Relaxed structures from a DFT study of interstitial W inside the layer in free-standing monolayer WS2 (2H) under 4% biaxial tension

They can include metastable forms and reference structures, such as a clean host or a free molecule. Learned potentials proposed many of the starting structures, and made any amorphous part.

A slab (S72W37, charge -2, net moment 2 μB), relaxed in r2SCAN+rVV10:
109
Lattice="19.7807 0 0 -9.8903 17.1306 0 0 0 19" pbc="T T F"
S -0.003 2.238 7.829
S -7.953 16.007 7.828
S 7.947 16.006 7.829
S 3.32 1.915 8
S 6.607 1.907 7.981
S 9.886 1.904 7.981
S 13.166 1.907 7.981
S 16.453 1.915 8
S -1.683 4.827 7.983
S 1.676 4.827 7.983
S 4.956 4.766 7.981
S 8.243 4.757 7.981
S 11.53 4.757 7.981
S 14.817 4.766 7.981
S -3.307 7.63 7.978
S -0.004 7.633 7.979
S 3.299 7.63 7.979
S 6.594 7.607 7.981
S 9.886 7.604 7.981
S 13.179 7.607 7.981
S -4.934 10.449 7.977
S 4.927 10.449 7.978
S 8.235 10.446 7.981
S 11.537 10.446 7.98
S -1.648 10.467 7.98
S 1.641 10.467 7.98
S -6.55 13.257 7.981
S -3.28 13.308 7.978
S -0.004 13.315 7.98
S 3.272 13.308 7.979
S 6.543 13.257 7.982
S 9.886 13.288 7.999
S -4.871 16.166 7.982
S -1.631 16.17 7.978
S 1.624 16.17 7.978
S 4.864 16.166 7.982
W 9.887 17.128 8.376
W 9.887 -0.002 9.499
W -1.694 2.942 9.5
W 1.686 2.942 9.501
W 4.965 2.865 9.5
W 8.246 2.857 9.5
W 11.527 2.857 9.499
W 14.808 2.864 9.5
W -0.004 5.748 9.5
W 3.315 5.743 9.5
W 6.598 5.71 9.5
W 9.887 5.706 9.499
W 13.175 5.71 9.499
W 16.458 5.743 9.5
W -1.654 8.573 9.499
W 1.646 8.573 9.5
W 4.943 8.56 9.5
W 8.239 8.552 9.499
W 11.534 8.552 9.499
W 14.83 8.56 9.499
W -3.292 11.41 9.499
W -0.004 11.416 9.499
W 3.284 11.41 9.499
W 6.569 11.379 9.499
W 9.887 11.39 9.499
W 13.204 11.379 9.499
W -8.188 14.19 9.499
W 8.181 14.19 9.5
W -4.913 14.251 9.499
W -1.642 14.267 9.499
W 1.634 14.267 9.499
W 4.905 14.251 9.499
W -6.498 17.117 9.5
W -3.258 17.128 9.499
W 3.25 17.128 9.499
W 6.491 17.117 9.5
W 9.887 17.127 10.624
S 3.32 1.915 11
S 6.608 1.906 11.018
S 9.887 1.904 11.018
S 13.165 1.906 11.018
S 16.453 1.915 11
S -1.684 4.827 11.017
S 1.675 4.827 11.018
S 4.957 4.766 11.019
S 8.243 4.757 11.018
S 11.53 4.757 11.018
S 14.817 4.766 11.018
S -3.307 7.63 11.021
S -0.004 7.634 11.021
S 3.299 7.631 11.021
S 6.594 7.607 11.018
S 9.887 7.604 11.018
S 13.179 7.607 11.018
S -4.934 10.449 11.02
S 4.927 10.449 11.021
S 8.235 10.446 11.018
S 11.538 10.446 11.018
S -1.649 10.467 11.018
S 1.641 10.467 11.018
S -6.55 13.257 11.016
S -3.28 13.308 11.019
S -0.004 13.316 11.018
S 3.272 13.308 11.02
S 6.543 13.257 11.017
S 9.887 13.288 10.999
S -4.871 16.165 11.017
S -1.631 16.17 11.02
S 1.623 16.17 11.02
S 4.863 16.166 11.017
S -0.005 2.238 11.172
S -7.954 16.005 11.171
S 7.946 16.006 11.172

A slab (S72W37, charge +1, net moment 1 μB), relaxed in rev-vdW-DF2:
109
Lattice="19.801 0 0 -9.9005 17.1482 0 0 0 19" pbc="T T F"
S 0 2.262 7.84
S -7.94 16.015 7.838
S 7.945 16.018 7.84
S 3.328 1.921 7.987
S 6.623 1.913 7.967
S 9.902 1.91 7.966
S 13.18 1.914 7.967
S 16.473 1.922 7.987
S 4.969 4.777 7.967
S 8.258 4.767 7.966
S 11.545 4.767 7.966
S 14.833 4.777 7.967
S -1.684 4.851 7.97
S 1.686 4.851 7.97
S -3.307 7.647 7.962
S 3.309 7.647 7.962
S 6.606 7.618 7.966
S 9.901 7.613 7.966
S 13.197 7.618 7.966
S 0.001 7.654 7.963
S -4.93 10.459 7.962
S -1.643 10.482 7.963
S 1.646 10.482 7.964
S 4.933 10.459 7.962
S 8.248 10.456 7.967
S 11.555 10.455 7.967
S -6.54 13.262 7.969
S -3.27 13.32 7.962
S 0.001 13.33 7.963
S 3.273 13.321 7.962
S 6.543 13.263 7.97
S 9.901 13.304 7.987
S -4.855 16.181 7.969
S -1.622 16.189 7.961
S 1.625 16.189 7.962
S 4.858 16.181 7.97
W 0.004 0 8.367
W 6.655 0.001 9.502
W 9.902 0.002 9.502
W 13.148 0.002 9.502
W 4.975 2.871 9.502
W 8.261 2.865 9.502
W 11.541 2.865 9.503
W 14.827 2.872 9.502
W -1.687 2.963 9.501
W 1.688 2.963 9.501
W 6.613 5.72 9.503
W 9.902 5.715 9.503
W 13.19 5.72 9.503
W -3.328 5.761 9.502
W 0.001 5.771 9.502
W 3.33 5.761 9.502
W -4.951 8.572 9.502
W -1.651 8.59 9.502
W 1.653 8.59 9.502
W 4.953 8.572 9.503
W 8.253 8.561 9.503
W 11.55 8.561 9.502
W -6.574 11.384 9.502
W -3.286 11.422 9.502
W 0.001 11.432 9.502
W 3.288 11.422 9.502
W 6.577 11.384 9.502
W 9.902 11.403 9.502
W -8.177 14.204 9.501
W 8.179 14.205 9.501
W -4.901 14.262 9.501
W -1.634 14.283 9.502
W 1.636 14.283 9.502
W 4.904 14.262 9.502
W -6.489 17.126 9.5
W 6.492 17.128 9.501
W 0.004 0 10.631
S 3.328 1.92 11.015
S 6.622 1.913 11.037
S 9.901 1.91 11.039
S 13.18 1.913 11.038
S 16.474 1.921 11.015
S 4.969 4.776 11.037
S 8.258 4.766 11.039
S 11.545 4.767 11.04
S 14.834 4.777 11.038
S -1.683 4.851 11.034
S 1.686 4.85 11.034
S -3.307 7.647 11.043
S 3.309 7.647 11.043
S 6.606 7.618 11.039
S 9.902 7.613 11.039
S 13.197 7.618 11.039
S 0.001 7.654 11.042
S -4.93 10.46 11.042
S -1.643 10.482 11.041
S 1.646 10.482 11.041
S 4.933 10.46 11.043
S 8.248 10.456 11.037
S 11.555 10.456 11.037
S -6.54 13.263 11.033
S -3.271 13.321 11.041
S 0.001 13.331 11.041
S 3.273 13.321 11.042
S 6.543 13.264 11.034
S 9.902 13.305 11.015
S -4.856 16.181 11.033
S -1.623 16.188 11.042
S 1.625 16.189 11.043
S 4.859 16.181 11.033
S 0.001 2.26 11.162
S -7.94 16.016 11.161
S 7.946 16.019 11.161

A slab (S72W37), relaxed in rev-vdW-DF2:
109
Lattice="19.801 0 0 -9.9005 17.1482 0 0 0 19" pbc="T T F"
S 0.001 2.256 7.824
S -7.945 16.019 7.825
S 7.948 16.02 7.824
S 3.329 1.921 7.984
S 6.621 1.909 7.967
S 9.901 1.908 7.966
S 13.182 1.91 7.966
S 16.473 1.922 7.983
S -1.679 4.842 7.966
S 1.682 4.842 7.966
S 4.965 4.777 7.967
S 8.257 4.766 7.965
S 11.547 4.766 7.965
S 14.838 4.778 7.966
S -3.304 7.646 7.96
S 0.001 7.65 7.963
S 3.306 7.646 7.96
S 6.604 7.619 7.965
S 9.902 7.615 7.965
S 13.199 7.62 7.966
S -4.93 10.463 7.961
S -1.643 10.483 7.962
S 1.645 10.483 7.962
S 4.933 10.463 7.961
S 8.247 10.46 7.967
S 11.558 10.46 7.968
S -6.546 13.271 7.968
S -3.274 13.323 7.964
S 0.001 13.33 7.962
S 3.277 13.323 7.963
S 6.549 13.271 7.966
S 9.902 13.304 7.985
S -4.865 16.182 7.967
S -1.625 16.187 7.961
S 1.627 16.187 7.961
S 4.868 16.182 7.966
W 0.002 0 8.367
W 9.902 -0.001 9.5
W 4.973 2.87 9.5
W 8.26 2.864 9.5
W 11.543 2.864 9.5
W 14.83 2.871 9.499
W -1.695 2.956 9.499
W 1.697 2.956 9.5
W 6.611 5.72 9.5
W 9.902 5.716 9.5
W 13.192 5.72 9.5
W -3.319 5.76 9.499
W 0.001 5.763 9.5
W 3.322 5.76 9.5
W -4.948 8.574 9.5
W -1.65 8.59 9.5
W 1.653 8.59 9.5
W 4.951 8.574 9.5
W 8.252 8.563 9.5
W 11.551 8.563 9.5
W -6.571 11.392 9.501
W -3.286 11.423 9.501
W 0.001 11.432 9.501
W 3.288 11.423 9.5
W 6.574 11.392 9.5
W 9.902 11.406 9.501
W -8.187 14.2 9.501
W 8.19 14.201 9.5
W -4.908 14.266 9.501
W -1.634 14.283 9.501
W 1.637 14.283 9.5
W 4.911 14.266 9.5
W -6.491 17.138 9.501
W -3.251 17.143 9.501
W 3.253 17.144 9.5
W 6.494 17.139 9.499
W 0.002 0 10.632
S 3.329 1.921 11.016
S 6.621 1.91 11.033
S 9.902 1.908 11.035
S 13.183 1.91 11.032
S 16.473 1.922 11.015
S -1.68 4.842 11.033
S 1.682 4.842 11.033
S 4.965 4.777 11.033
S 8.257 4.766 11.035
S 11.547 4.766 11.035
S 14.838 4.777 11.032
S -3.304 7.645 11.04
S 0.001 7.649 11.037
S 3.306 7.646 11.039
S 6.604 7.619 11.035
S 9.902 7.615 11.035
S 13.199 7.619 11.035
S -4.93 10.462 11.04
S -1.642 10.482 11.039
S 1.646 10.482 11.039
S 4.933 10.463 11.04
S 8.246 10.46 11.033
S 11.557 10.46 11.034
S -6.546 13.271 11.035
S -3.274 13.323 11.039
S 0.002 13.33 11.039
S 3.277 13.323 11.037
S 6.549 13.271 11.034
S 9.901 13.304 11.017
S -4.866 16.183 11.035
S -1.625 16.187 11.04
S 1.628 16.187 11.04
S 4.869 16.183 11.033
S 0 2.256 11.175
S -7.945 16.019 11.176
S 7.948 16.021 11.175
